Relaxed crystal structures

CaTiSiO5 (C2/c), relaxed in r2SCAN+U:
{"group": "C2/c", "cell": {"a": 6.579, "b": 8.703, "c": 7.039, "beta": 113.78}, "sites": [["Ca", "4e", 0, 0.3298, 0.25], ["Ti", "4a", 0, 0, 0], ["Si", "4e", 0, 0.6809, 0.25], ["O", "4e", 0, 0.0708, 0.25], ["O", "8f", 0.1015, 0.2125, 0.6173], ["O", "8f", 0.185, 0.4352, 0.9102]]}

BaCa2TiO5 (I4/mcm), relaxed in r2SCAN+U:
{"group": "I4/mcm", "cell": {"a": 6.828, "c": 11.236}, "sites": [["Ba", "4a", 0, 0, 0.25], ["Ca", "8h", 0.1895, 0.6895, 0], ["Ti", "4b", 0, 0.5, 0.25], ["O", "4c", 0, 0, 0], ["O", "16l", 0.1435, 0.6435, 0.6466]]}

Na2CaTiO4 (P21/m), relaxed in r2SCAN+U:
{"group": "P2_1/m", "cell": {"a": 6.46, "b": 5.86, "c": 6.965, "beta": 98.58}, "sites": [["Na", "2e", 0.4454, 0.25, 0.8505], ["Na", "2e", 0.753, 0.25, 0.5557], ["Ca", "2e", 0.8981, 0.25, 0.0595], ["Ti", "2e", 0.3504, 0.25, 0.2813], ["O", "2e", 0.6014, 0.25, 0.1858], ["O", "2e", 0.3839, 0.25, 0.5365], ["O", "4f", 0.1822, 0.4884, 0.1777]]}

Li2CaTiO4 (Pmn21), relaxed in r2SCAN+U:
{"group": "Pmn2_1", "cell": {"a": 7.356, "b": 5.218, "c": 4.926}, "sites": [["Li", "4b", 0.25, 0.3166, 0.99], ["Ca", "2a", 0.5, 0.7653, 0.9717], ["Ti", "2a", 0, 0.8076, -0.0014], ["O", "4b", 0.2104, 0.6663, 0.8758], ["O", "2a", 0, 0.1554, 0.9411], ["O", "2a", 0.5, 0.2118, 0.8692]]}

Na2CaTiO4 (Pmn21), relaxed in r2SCAN+U:
{"group": "Pmn2_1", "cell": {"a": 7.259, "b": 6.582, "c": 4.87}, "sites": [["Na", "4b", 0.2434, 0.3423, 0.99], ["Ca", "2a", 0.5, 0.8425, 0.9902], ["Ti", "2a", 0, 0.8247, 0.0368], ["O", "4b", 0.2174, 0.6904, 0.9633], ["O", "2a", 0, 0.1025, 0.9668], ["O", "2a", 0.5, 0.1697, 0.9074]]}

Li2CaTiO4 (Pc), relaxed in r2SCAN+U:
{"group": "Pn", "cell": {"a": 6.782, "b": 6.178, "c": 4.775, "beta": 90.03}, "sites": [["Li", "2a", 0.5, 0.8561, 0.995], ["Li", "2a", 0.769, 0.2862, 0.997], ["Ca", "2a", 0.2521, 0.3554, 0.9624], ["Ti", "2a", 0.0185, 0.8442, 0.0029], ["O", "2a", 0.2489, 0.7137, 0.9015], ["O", "2a", 0.799, 0.67, 0.9446], ["O", "2a", 1.0007, 0.1282, 0.9012], ["O", "2a", 0.5242, 0.1574, 0.8838]]}

CaTiGeO5 (C2/c), relaxed in r2SCAN+U:
{"group": "C2/c", "cell": {"a": 6.675, "b": 8.887, "c": 7.134, "beta": 113.66}, "sites": [["Ca", "4e", 0, 0.3258, 0.25], ["Ti", "4a", 0, 0, 0], ["Ge", "4e", 0, 0.6813, 0.25], ["O", "4e", 0, 0.0676, 0.25], ["O", "8f", 0.1057, 0.2087, 0.607], ["O", "8f", 0.1898, 0.4425, 0.9211]]}
